Relaxed structures from a DFT study of interstitial H in amorphous InGaZnO4 (cooled at 270 K/ps)

They can include metastable forms and reference structures, such as a clean host or a free molecule. Learned potentials proposed many of the starting structures, and made any amorphous part.

A periodic cell (Ga24HIn24O96Zn24, charge -1), relaxed in r2SCAN:
169
Lattice="12.9558 0 0 0 12.9558 0 0 0 12.9558" pbc="T T T"
O 4.559 4.387 0.166
Ga 10.131 5.116 0.423
O 9.381 6.777 0.38
Zn 4.581 11.921 0.402
O 10.547 1.394 0.647
Zn 4.466 2.138 0.705
Zn 7.561 3.473 0.764
Ga 1.91 10.785 0.803
Ga 5.231 6.005 0.937
O 6.011 10.606 0.974
O 7.89 12.8 1.113
Zn 12.307 0.104 1.3
O 2.529 1.519 1.283
O 11.706 4.63 1.271
O 3.667 6.978 1.323
O 9.765 9.71 1.332
O 9.308 3.811 1.41
In 0.438 5.846 1.375
O 12.287 7.841 1.425
O 1.752 4.235 1.49
O 0.457 11.405 1.63
O 4.903 0.327 1.718
O 6.175 2.6 1.837
Zn 9.897 7.843 1.819
Ga 10.896 2.858 1.865
In 11.816 10.134 1.913
O 3.25 10.314 1.963
Zn 9.078 11.448 2.026
O 12.571 1.911 2.056
Ga 6.619 0.777 2.196
Ga 1.29 2.591 2.173
O 6.147 5.434 2.428
O 10.873 12.073 2.421
Zn 3.74 8.388 2.619
Ga 6.097 10.291 2.826
O 5.671 8.541 2.939
Zn 3.33 0.702 2.981
Ga 5.738 3.801 3.253
O 1.036 6.32 3.344
O 7.811 10.754 3.312
O 10.293 7.104 3.477
O 10.349 2.364 3.583
Zn 10.769 0.502 3.706
O 3.982 3.988 3.69
Zn 6.162 6.881 3.788
In 12.341 7.471 3.792
O 12.389 9.534 3.833
Ga 3.183 10.852 3.779
O 7.231 0.617 3.903
O 1.674 2.172 3.942
Zn 2.766 5.562 3.896
O 4.99 11.337 3.909
O 2.227 12.353 4.064
O 2.966 9.122 4.331
O 4.456 1.515 4.391
O 7.132 3.471 4.446
O 4.374 6.625 4.693
Ga 8.009 1.883 5.032
Ga 3.146 2.799 4.974
O 7.564 6.647 5.037
Ga 8.357 11.216 4.973
O 9.455 12.737 5.136
Zn 11.182 3.004 5.185
In 9.361 7.681 5.259
In 5.492 12.907 5.292
In 1.121 0.577 5.413
O 11.974 0.883 5.428
O 9.371 9.781 5.527
O 2.413 4.514 5.644
Ga 3.925 8.229 5.61
In 8.152 4.746 5.738
Zn 12.382 9.64 5.718
O 11.542 7.714 5.85
O 9.338 2.816 6.04
O 12.173 4.303 6.157
O 7.037 11.553 6.216
O 2.488 1.742 6.433
O 5.28 9.232 6.394
Ga 10.8 12.788 6.421
O 6.841 1.38 6.478
Zn 4.001 5.634 6.464
O 9.757 5.871 6.506
Ga 0.987 4.529 6.821
O 2.998 7.267 6.823
O 11.42 11.12 6.824
Ga 11.587 6.102 6.878
O 4.249 12.312 6.88
O 0.81 9.478 7.038
O 0.376 6.187 7.433
O 8.399 8.191 7.465
Ga 6.563 8.411 7.482
O 0.91 12.638 7.513
O 7.369 4.454 7.59
In 9.767 9.851 7.598
O 4.786 4.376 7.655
In 7.702 12.762 7.732
O 9.78 0.54 7.852
Zn 10.273 2.5 7.917
In 6.156 2.652 8.035
O 5.616 6.954 8.034
In 4.645 10.639 7.999
In 2.975 0.585 8.138
In 1.506 7.862 8.127
O 1.69 3.74 8.303
Zn 8.896 6.353 8.268
In 12.932 10.719 8.429
O 12.111 2.181 8.668
Ga 0.02 0.604 8.882
Ga 6.31 5.373 8.868
O 10.796 6.466 8.868
O 3.266 9.304 8.923
O 11.273 9.393 8.899
O 8.711 11.168 8.909
O 4.311 2.024 8.978
O 6.235 9.539 8.971
O 9.711 3.836 9.123
O 6.958 0.893 9.274
In 3.485 4.23 9.257
O 2.522 6.571 9.489
O 3.951 12.049 9.578
O 11.843 12.27 9.638
In 4.375 7.636 9.68
O 1.565 1.064 9.837
O 7.729 6.261 9.758
O 6.523 3.575 9.928
In 9.829 12.693 9.945
In 0.665 3.116 10.003
Ga 10.894 4.941 9.983
Ga 11.168 7.937 9.998
Zn 7.854 9.662 10.04
O 0.212 7.782 10.116
O 4.924 5.627 10.219
O 1.007 10.772 10.208
O 12.656 4.936 10.315
In 5.187 0.715 10.48
Ga 1.136 6.081 10.615
O 9.355 8.419 10.718
In 2.955 10.489 10.74
In 8.458 3.323 10.804
O 2.255 4.377 10.941
O 10.03 1.538 10.984
Zn 12.604 11.408 11.402
Zn 5.647 4.355 11.523
O 4.205 8.815 11.53
O 10.005 4.736 11.569
H 11.32 7.303 11.609
In 8.029 6.711 11.75
O 5.815 12.273 11.847
O 3.917 1.71 11.861
O 9.026 12.099 11.86
Zn 11.75 1.683 12.003
O 0.474 2.577 12.003
O 7.567 9.821 11.968
In 1.91 0.945 12.112
O 7.678 2.03 12.308
O 7.407 4.729 12.257
In 12.843 8.325 12.292
Zn 9.68 9.629 12.287
O 12.903 0.046 12.374
O 11.64 10.059 12.385
O 1.286 6.578 12.465
O 2.814 11.861 12.495
O 1.692 9.337 12.64
Ga 7.292 11.562 12.599
Ga 9.05 0.886 12.661
Zn 2.938 7.834 12.732
Zn 5.858 9.025 12.73
Zn 2.636 4.221 12.766
O 6.223 7.16 12.817

A periodic cell (Ga24HIn24O96Zn24, charge -1), relaxed in HSE06:
169
Lattice="12.9558 0 0 0 12.9558 0 0 0 12.9558" pbc="T T T"
O 4.555 4.405 0.165
Ga 10.125 5.103 0.419
O 9.369 6.756 0.383
Zn 4.589 11.939 0.394
O 10.56 1.394 0.629
Zn 4.467 2.121 0.7
Zn 7.576 3.466 0.762
Ga 1.915 10.768 0.801
Ga 5.23 6.021 0.93
O 6.002 10.612 0.973
O 7.892 12.808 1.109
Zn 12.321 0.095 1.291
O 2.542 1.515 1.273
O 11.704 4.628 1.257
O 3.679 7.003 1.318
O 9.795 9.713 1.34
O 9.321 3.799 1.411
In 0.425 5.833 1.373
O 12.276 7.835 1.428
O 1.742 4.232 1.479
O 0.453 11.381 1.614
O 4.917 0.334 1.723
O 6.18 2.608 1.841
Ga 10.916 2.851 1.848
Zn 9.929 7.834 1.796
In 11.819 10.141 1.943
O 12.593 1.91 2.014
O 3.234 10.307 1.982
Zn 9.087 11.454 2.025
Ga 6.63 0.786 2.199
Ga 1.303 2.584 2.158
O 6.125 5.452 2.428
O 10.885 12.078 2.416
Zn 3.756 8.4 2.632
Ga 6.098 10.305 2.822
Zn 3.328 0.694 2.987
O 5.68 8.558 2.962
Ga 5.729 3.82 3.241
O 1.016 6.312 3.331
O 7.809 10.773 3.311
O 10.303 7.114 3.473
O 10.4 2.368 3.565
Zn 10.767 0.5 3.716
O 3.979 3.978 3.704
Zn 6.161 6.889 3.798
In 12.339 7.468 3.781
O 12.401 9.519 3.839
Ga 3.185 10.845 3.793
O 7.236 0.653 3.909
O 1.68 2.151 3.925
Zn 2.752 5.55 3.892
O 4.989 11.345 3.91
O 2.221 12.339 4.074
O 4.445 1.495 4.409
O 2.98 9.124 4.357
O 7.1 3.518 4.462
O 4.363 6.626 4.701
Ga 7.947 1.936 5.045
Ga 3.135 2.781 4.968
O 7.584 6.648 5.027
Ga 8.366 11.201 4.974
O 9.493 12.682 5.122
Zn 11.166 3.018 5.179
In 9.372 7.671 5.246
In 5.493 12.902 5.297
In 1.122 0.562 5.411
O 11.989 0.86 5.437
O 9.35 9.752 5.543
O 2.389 4.5 5.636
Ga 3.929 8.222 5.631
Zn 12.384 9.618 5.729
In 8.14 4.767 5.766
O 11.548 7.695 5.833
O 9.315 2.832 6.016
O 12.159 4.308 6.166
O 7.055 11.584 6.208
O 2.47 1.733 6.428
Zn 3.965 5.607 6.449
O 5.274 9.23 6.415
Ga 10.811 12.765 6.415
O 6.821 1.395 6.487
O 9.746 5.892 6.521
Ga 0.973 4.529 6.822
O 11.421 11.1 6.829
Ga 11.578 6.1 6.876
O 3.015 7.26 6.854
O 4.259 12.314 6.888
O 0.8 9.455 7.064
O 0.367 6.186 7.429
O 8.389 8.213 7.499
Ga 6.56 8.454 7.521
O 0.918 12.62 7.505
O 7.338 4.45 7.592
In 9.765 9.851 7.602
O 4.775 4.394 7.67
In 7.71 12.777 7.727
O 9.786 0.537 7.834
Zn 10.285 2.485 7.936
In 6.143 2.658 8.045
In 4.639 10.648 8.005
In 2.977 0.582 8.124
O 5.644 7.001 8.116
In 1.499 7.843 8.125
O 1.692 3.755 8.3
Zn 8.896 6.411 8.292
In 12.925 10.703 8.435
O 12.133 2.164 8.66
Ga 0.041 0.59 8.869
Ga 6.303 5.377 8.882
O 10.792 6.465 8.884
O 3.289 9.31 8.928
O 11.261 9.386 8.897
O 6.269 9.641 8.948
O 8.74 11.193 8.896
O 4.297 2.029 8.97
O 9.715 3.817 9.136
O 6.913 0.883 9.244
In 3.485 4.195 9.262
O 2.487 6.603 9.516
O 3.94 12.053 9.576
O 11.86 12.264 9.624
In 4.334 7.618 9.691
O 1.58 1.062 9.814
O 7.747 6.207 9.786
O 6.516 3.57 9.931
In 9.858 12.687 9.934
In 0.669 3.111 9.985
Ga 10.885 4.938 9.986
Ga 11.157 7.941 10.01
Zn 7.864 9.711 10.05
O 0.18 7.773 10.142
O 4.895 5.611 10.212
O 1.019 10.76 10.193
O 12.648 4.916 10.301
In 5.17 0.7 10.46
Ga 1.106 6.076 10.624
O 9.34 8.419 10.725
In 2.958 10.488 10.727
In 8.446 3.354 10.8
O 2.249 4.38 10.926
O 10.055 1.517 10.962
Zn 12.624 11.394 11.397
Zn 5.649 4.373 11.526
O 4.193 8.814 11.521
O 10.006 4.722 11.57
H 11.298 7.294 11.635
In 8.026 6.709 11.759
O 9.022 12.115 11.843
O 5.822 12.297 11.845
O 3.92 1.687 11.853
Zn 11.77 1.661 11.994
O 0.494 2.553 11.965
O 7.572 9.851 11.976
In 1.92 0.939 12.096
O 7.716 2.048 12.292
O 7.404 4.735 12.266
In 12.826 8.316 12.305
Zn 9.685 9.634 12.29
O 12.935 0.032 12.367
O 11.639 10.046 12.351
O 1.267 6.564 12.475
O 2.819 11.838 12.492
Ga 9.075 0.896 12.628
Ga 7.294 11.588 12.598
Zn 2.92 7.835 12.731
Zn 5.861 9.039 12.712
O 1.67 9.323 12.651
Zn 2.637 4.243 12.756
O 6.227 7.17 12.808

A periodic cell (Ga24HIn24O96Zn24, charge -1), relaxed in r2SCAN:
169
Lattice="12.9558 0 0 0 12.9558 0 0 0 12.9558" pbc="T T T"
O 4.458 4.421 0.162
Zn 4.643 11.873 0.348
O 10.61 1.256 0.612
Ga 10.054 4.986 0.565
Zn 4.429 2.171 0.666
Zn 7.494 3.378 0.717
O 9.049 6.449 0.845
Ga 1.936 10.771 0.823
O 6.083 10.543 0.905
Ga 5.158 6.02 0.977
O 7.899 12.781 1.071
Zn 12.3 0.033 1.237
O 2.545 1.47 1.257
O 9.273 3.522 1.337
O 3.605 6.99 1.344
O 11.646 4.496 1.36
In 0.36 5.748 1.446
O 9.738 9.668 1.361
O 1.713 4.178 1.496
O 12.143 7.696 1.5
O 0.422 11.346 1.591
O 4.93 0.284 1.655
O 6.112 2.586 1.813
Ga 10.889 2.691 1.875
Zn 9.791 7.804 1.866
In 11.741 10.152 1.996
O 3.259 10.317 2.003
Zn 9.032 11.429 2.034
Ga 6.625 0.763 2.149
O 12.576 1.799 2.081
Ga 1.284 2.52 2.144
O 10.832 12.044 2.433
O 6.076 5.445 2.451
Zn 3.711 8.392 2.636
Ga 6.103 10.266 2.79
Zn 3.374 0.636 2.921
O 5.647 8.528 2.919
Ga 5.699 3.796 3.231
O 0.976 6.287 3.381
O 7.805 10.727 3.35
O 10.305 2.261 3.607
O 10.239 7.14 3.561
O 3.948 4.005 3.675
Zn 10.79 0.407 3.773
O 7.28 0.649 3.847
Zn 6.104 6.893 3.812
In 12.281 7.443 3.834
O 12.386 9.509 3.836
Ga 3.215 10.825 3.833
O 1.659 2.159 3.922
Zn 2.722 5.558 3.867
O 5.018 11.347 3.874
O 2.251 12.339 4.028
O 4.47 1.533 4.305
O 7.113 3.51 4.403
O 2.994 9.094 4.384
O 4.29 6.623 4.75
Ga 8.04 1.945 4.947
Ga 3.139 2.788 4.92
O 7.508 6.679 5.046
Ga 8.342 11.184 5.026
Zn 11.131 2.968 5.178
O 9.475 12.679 5.211
In 5.524 12.954 5.23
In 9.322 7.705 5.332
In 1.158 0.562 5.369
O 12.01 0.781 5.421
O 2.372 4.501 5.62
O 9.397 9.807 5.627
In 8.11 4.788 5.708
Ga 3.909 8.214 5.712
Zn 12.426 9.645 5.722
O 11.598 7.704 5.888
O 9.299 2.877 6.025
O 12.136 4.185 6.216
O 6.999 11.644 6.205
O 5.328 9.212 6.341
O 6.852 1.479 6.414
O 2.505 1.759 6.396
Zn 3.944 5.562 6.426
O 9.766 5.837 6.428
Ga 10.847 12.728 6.47
O 1.132 9.666 6.708
Ga 0.964 4.421 6.806
O 4.226 12.361 6.77
Ga 11.55 6.05 6.877
O 11.478 11.062 6.941
O 3.105 7.254 7.088
O 0.364 6.097 7.377
O 8.438 8.11 7.413
Ga 6.621 8.455 7.476
O 0.979 12.674 7.499
O 4.811 4.385 7.611
O 7.417 4.654 7.64
In 7.789 12.917 7.642
In 9.863 9.814 7.708
O 9.888 0.653 7.827
Zn 10.353 2.579 7.949
In 1.263 7.909 7.853
In 4.781 10.74 7.88
In 6.228 2.764 7.989
In 3.026 0.6 8.096
O 5.645 7.068 8.131
O 1.734 3.705 8.286
Zn 8.82 6.253 8.261
In 0.304 10.747 8.3
O 12.269 8.85 8.473
O 12.165 2.155 8.688
O 10.748 6.419 8.806
O 3.371 9.498 8.81
O 6.411 9.771 8.79
O 8.765 11.383 8.755
Ga 0.054 0.574 8.899
O 4.37 2.03 8.932
Ga 6.28 5.504 8.951
O 7.033 1.054 9.216
O 9.691 3.848 9.192
In 3.552 4.009 9.243
In 4.045 7.626 9.46
O 4.041 12.149 9.515
O 11.91 12.183 9.588
O 1.947 7.212 9.749
Ga 11.233 8.018 9.703
O 9.837 9.206 9.736
O 1.616 1.048 9.824
O 6.426 3.706 9.908
O 7.737 6.324 9.882
Zn 7.915 9.94 9.935
In 9.917 12.742 9.9
In 0.701 3.088 9.993
Ga 10.833 5.009 10.073
O 4.686 5.672 10.122
O 12.604 4.825 10.231
O 1.091 10.698 10.209
In 5.293 0.744 10.455
Ga 0.933 6.058 10.749
In 3.086 10.549 10.658
In 8.374 3.354 10.788
O 2.229 4.485 10.851
O 10.105 1.557 10.981
O 12.224 7.253 11.008
O 4.181 8.809 11.449
Zn 12.631 11.328 11.353
Zn 5.515 4.499 11.508
O 9.912 4.867 11.65
O 3.963 1.7 11.809
H 9.454 7.88 11.768
O 7.66 9.795 11.843
O 9.031 12.117 11.782
O 5.854 12.2 11.761
In 8.031 6.607 11.944
Zn 11.822 1.648 11.983
O 0.551 2.559 12.011
In 1.964 0.901 12.084
O 7.666 1.963 12.216
O 7.288 4.648 12.263
Zn 9.683 9.499 12.281
O 0.004 12.949 12.308
O 11.594 10.043 12.381
Ga 7.345 11.533 12.544
O 2.855 11.812 12.484
Ga 9.088 0.877 12.6
O 1.309 6.463 12.584
In 12.825 8.359 12.582
Zn 5.868 8.997 12.578
Zn 2.526 4.363 12.728
Zn 2.957 7.804 12.673
O 6.145 7.124 12.809
O 1.685 9.273 12.754

A periodic cell (Ga24HIn24O96Zn24, charge -1), relaxed in HSE06:
169
Lattice="12.9558 0 0 0 12.9558 0 0 0 12.9558" pbc="T T T"
O 4.389 4.442 0.186
Zn 4.654 11.905 0.338
O 10.629 1.342 0.49
Zn 4.44 2.175 0.654
Zn 7.558 3.351 0.679
Ga 10.011 5.051 0.662
Ga 1.916 10.729 0.79
Ga 5.105 6.062 0.935
O 9.019 6.527 0.926
O 6.079 10.582 0.901
O 7.888 12.828 1.034
Zn 12.319 0.013 1.223
O 2.585 1.496 1.235
O 3.571 7.044 1.296
O 9.864 9.753 1.344
O 9.28 3.561 1.423
O 11.636 4.548 1.355
O 1.666 4.199 1.509
In 0.34 5.776 1.458
O 12.115 7.739 1.528
O 0.369 11.273 1.528
O 4.927 0.296 1.655
O 6.129 2.602 1.766
Ga 10.951 2.718 1.83
O 12.634 1.81 1.882
Zn 9.888 7.867 1.866
O 3.217 10.291 1.988
Zn 9.063 11.533 2.004
Ga 6.62 0.771 2.116
Ga 1.309 2.521 2.129
In 11.748 10.197 2.224
O 5.99 5.492 2.417
O 10.86 12.115 2.466
Zn 3.724 8.4 2.621
Ga 6.126 10.281 2.773
Zn 3.358 0.625 2.908
O 5.66 8.549 2.906
Ga 5.578 3.842 3.132
O 7.825 10.784 3.304
O 0.938 6.292 3.391
O 10.559 2.307 3.579
O 3.825 3.951 3.571
O 10.259 7.187 3.583
O 7.25 0.675 3.817
Zn 6.078 6.9 3.795
Ga 3.217 10.8 3.813
Zn 10.813 0.454 3.87
O 1.632 2.09 3.896
Zn 2.676 5.527 3.853
In 12.277 7.416 3.917
O 5.016 11.33 3.851
O 12.447 9.468 3.952
O 2.246 12.3 3.996
O 4.439 1.504 4.307
O 3.008 9.08 4.38
O 6.805 3.612 4.463
O 4.255 6.596 4.736
Ga 7.748 2.064 4.889
Ga 3.095 2.748 4.886
O 7.472 6.683 5.044
Ga 8.331 11.19 5.003
Zn 10.935 3.174 5.218
In 5.484 12.919 5.217
In 9.302 7.644 5.346
O 9.516 12.603 5.268
In 1.186 0.49 5.374
O 12.088 0.544 5.441
O 2.35 4.463 5.606
O 9.286 9.742 5.602
O 9.077 2.97 5.741
In 8.003 4.809 5.726
Ga 3.888 8.184 5.709
Zn 12.401 9.574 5.843
O 11.553 7.682 5.952
O 12.119 4.255 6.196
O 7.005 11.686 6.189
O 5.327 9.163 6.324
O 6.748 1.476 6.398
O 2.494 1.725 6.379
Zn 3.894 5.524 6.404
O 9.733 5.802 6.441
Ga 10.886 12.651 6.525
O 1.155 9.584 6.73
O 4.186 12.288 6.718
Ga 0.939 4.423 6.8
Ga 11.52 6.027 6.942
O 11.424 10.945 7.019
O 3.128 7.225 7.107
O 0.358 6.089 7.398
O 8.405 8.033 7.424
Ga 6.611 8.428 7.458
O 1.071 12.598 7.519
In 7.855 0.033 7.579
O 4.827 4.432 7.629
In 9.717 9.785 7.649
O 7.408 4.601 7.69
In 4.808 10.716 7.838
O 9.945 0.621 7.877
In 1.295 7.849 7.898
In 6.196 2.752 7.983
In 3.072 0.566 8.055
O 5.683 7.095 8.239
O 1.763 3.746 8.273
Zn 8.828 6.184 8.294
In 0.376 10.686 8.307
O 12.452 8.806 8.645
O 12.386 2.065 8.711
O 6.43 9.768 8.742
O 8.706 11.372 8.698
O 10.749 6.454 8.828
O 3.428 9.488 8.806
O 4.345 2.035 8.885
Zn 10.51 2.27 8.85
Ga 6.218 5.47 8.942
Ga 0.213 0.466 8.963
O 6.992 1.061 9.13
In 3.567 4.013 9.235
O 9.778 3.913 9.344
In 4.045 7.637 9.504
O 4.14 12.143 9.466
O 12.008 12.091 9.54
O 9.805 9.211 9.648
Ga 11.239 8.077 9.742
O 1.748 1.016 9.844
O 1.953 7.21 9.816
O 6.27 3.686 9.936
Zn 7.875 9.959 9.937
In 10.019 12.457 9.876
In 0.796 3.069 9.986
O 7.777 6.042 9.97
O 4.649 5.697 10.133
Ga 10.89 5.169 10.221
O 1.235 10.838 10.168
O 12.631 4.768 10.274
In 5.313 0.767 10.4
In 3.183 10.594 10.619
In 8.232 3.781 10.737
O 10.385 1.364 10.767
O 2.261 4.489 10.849
Ga 0.939 6.024 10.773
O 12.074 7.134 11.061
Zn 12.736 11.276 11.335
Zn 5.419 4.529 11.538
O 4.166 8.859 11.462
O 9.879 5.016 11.746
H 9.312 7.928 11.717
O 9.034 12.179 11.739
O 4.019 1.692 11.79
O 7.669 9.885 11.848
O 5.867 12.271 11.756
Zn 11.974 1.597 11.987
O 7.869 2.147 12.041
O 0.687 2.531 11.99
In 7.991 6.67 12.033
O 11.537 9.923 11.979
In 2.045 0.865 12.075
Ga 9.218 1 12.342
Zn 9.658 9.566 12.281
O 0.093 12.894 12.305
O 7.171 4.741 12.367
Ga 7.353 11.625 12.543
O 2.878 11.782 12.493
O 1.242 6.472 12.594
Zn 2.876 7.842 12.64
In 12.718 8.331 12.581
Zn 5.84 9.062 12.598
Zn 2.463 4.295 12.736
O 1.57 9.266 12.715
O 6.103 7.193 12.798

A periodic cell (Ga24HIn24O96Zn24, charge -1), relaxed in r2SCAN:
169
Lattice="12.9558 0 0 0 12.9558 0 0 0 12.9558" pbc="T T T"
Ga 10.241 5.55 0.326
O 10.113 7.327 0.268
Zn 4.712 11.899 0.325
O 4.104 4.03 0.363
O 4.673 6.665 0.373
O 10.533 1.89 0.561
Zn 4.419 2.081 0.634
Zn 7.504 3.655 0.811
Ga 2.059 10.53 0.812
In 6.808 6.785 1.009
O 5.885 10.476 0.977
O 7.912 12.776 1.078
O 11.732 4.756 1.167
Zn 12.569 12.792 1.213
O 2.512 1.337 1.256
O 9.687 9.777 1.349
O 9.179 4.402 1.387
O 0.523 11.129 1.502
O 1.596 4.061 1.555
In 0.589 5.86 1.632
O 12.676 7.869 1.619
O 4.921 0.302 1.666
O 6.266 2.521 1.788
Ga 10.668 3.295 1.774
Ga 4.128 5.25 1.808
Zn 9.088 7.95 1.841
In 11.715 10.083 1.894
Zn 9.085 11.505 2.042
Ga 6.666 0.694 2.117
O 12.619 1.545 2.061
Ga 1.25 2.386 2.153
O 3.164 10.053 2.17
O 2.824 6.498 2.349
O 10.924 12.147 2.328
O 5.93 5.321 2.476
Zn 3.576 8.219 2.815
Ga 6.015 10.177 2.798
Zn 3.387 0.579 2.92
O 5.518 8.42 3.029
Zn 11.231 0.814 3.335
O 7.732 10.72 3.277
Ga 5.676 3.345 3.384
O 3.939 4.007 3.438
O 9.947 7.322 3.418
O 10.489 2.626 3.468
In 11.996 7.501 3.714
O 0.435 6.002 3.756
O 12.262 9.557 3.815
O 7.167 0.55 3.866
O 1.663 2.111 3.928
Zn 6.01 6.745 3.914
Ga 3.188 10.745 3.931
O 4.971 11.314 3.899
Zn 2.355 5.805 4.139
O 2.303 12.327 4.07
O 4.584 1.702 4.265
O 7.208 3.275 4.401
O 2.978 9.079 4.658
Ga 3.102 2.829 4.853
O 4.279 6.573 4.879
Ga 8.271 11.248 4.927
Ga 8.166 1.671 5.045
O 7.472 6.563 5.071
Zn 11.209 3.119 5.162
In 5.521 12.943 5.23
O 9.3 12.863 5.157
O 12.014 0.906 5.274
In 9.223 7.703 5.331
In 1.157 0.552 5.383
O 9.326 9.864 5.496
O 2.417 4.497 5.61
In 8.184 4.657 5.554
Zn 12.376 9.641 5.664
Ga 4.06 8.182 5.829
O 11.437 7.773 5.864
O 9.407 2.787 5.992
O 6.992 11.574 6.229
Ga 10.804 12.841 6.244
O 2.579 1.742 6.345
O 12.193 4.247 6.318
O 9.828 5.747 6.281
O 5.46 9.193 6.424
O 6.913 1.355 6.473
Zn 4.004 5.474 6.471
O 11.493 11.206 6.722
Ga 11.611 6.129 6.815
O 4.251 12.319 6.762
Ga 1.009 4.487 6.857
O 0.919 9.525 6.875
O 3.315 7.185 7.233
O 0.464 6.236 7.285
O 8.579 8.153 7.433
O 1.018 12.63 7.437
O 7.446 4.547 7.502
In 9.913 9.86 7.506
Ga 6.788 8.509 7.555
O 4.894 4.39 7.693
In 7.831 12.732 7.71
O 9.907 0.617 7.777
Zn 10.384 2.556 7.941
In 1.512 7.906 7.941
In 4.847 10.726 7.919
In 6.381 2.65 8.046
In 3.061 0.569 8.053
Zn 9.02 5.684 8.121
O 1.874 3.773 8.277
O 5.87 7.113 8.264
In 0.115 10.743 8.319
O 12.274 2.185 8.536
O 11.547 9.245 8.615
O 10.867 6.364 8.717
Ga 0.106 0.588 8.801
Ga 6.245 5.397 8.824
O 3.39 9.444 8.758
O 6.54 9.847 8.848
O 8.989 11.251 8.841
O 4.443 1.966 8.893
O 9.709 3.911 9.094
O 7.051 0.888 9.238
In 3.701 3.929 9.358
In 4.191 7.621 9.46
O 4.021 12.06 9.516
O 12.022 12.201 9.559
O 1.659 1.023 9.761
O 6.425 3.751 9.838
O 7.944 6.043 9.772
O 2.086 7.203 9.812
Ga 11.046 7.938 9.774
In 10.07 12.835 9.834
In 0.799 3.049 9.921
Ga 10.956 4.925 9.999
Zn 8.082 9.86 10.014
O 4.743 5.699 10.173
H 8.18 6.898 10.178
O 1.046 10.538 10.176
O 12.705 4.761 10.285
In 5.288 0.639 10.409
O 9.459 8.511 10.478
In 3.041 10.414 10.653
O 2.312 4.452 10.835
Ga 1.035 6.032 10.765
O 12.411 7.324 10.825
O 10.547 1.634 10.854
In 8.15 4.127 10.933
O 4.43 8.818 11.339
Zn 12.649 11.253 11.37
O 10.015 4.913 11.562
O 9.072 12.554 11.672
O 3.971 1.52 11.775
O 5.948 12.217 11.788
O 7.767 10 11.942
O 0.815 2.527 12.008
Zn 5.108 5.166 11.991
In 2.04 0.727 12.055
Zn 12.014 1.763 12.205
O 7.85 2.452 12.185
Ga 9.291 1.38 12.261
O 0.039 12.925 12.266
Zn 9.762 9.118 12.362
Zn 5.955 9.349 12.37
O 11.688 9.939 12.418
O 6.98 5.121 12.533
O 2.919 11.671 12.5
Ga 7.576 11.788 12.455
O 1.396 6.416 12.592
Zn 3.174 7.628 12.646
In 12.951 8.263 12.553
O 1.938 9.121 12.588
Zn 2.175 3.91 12.676
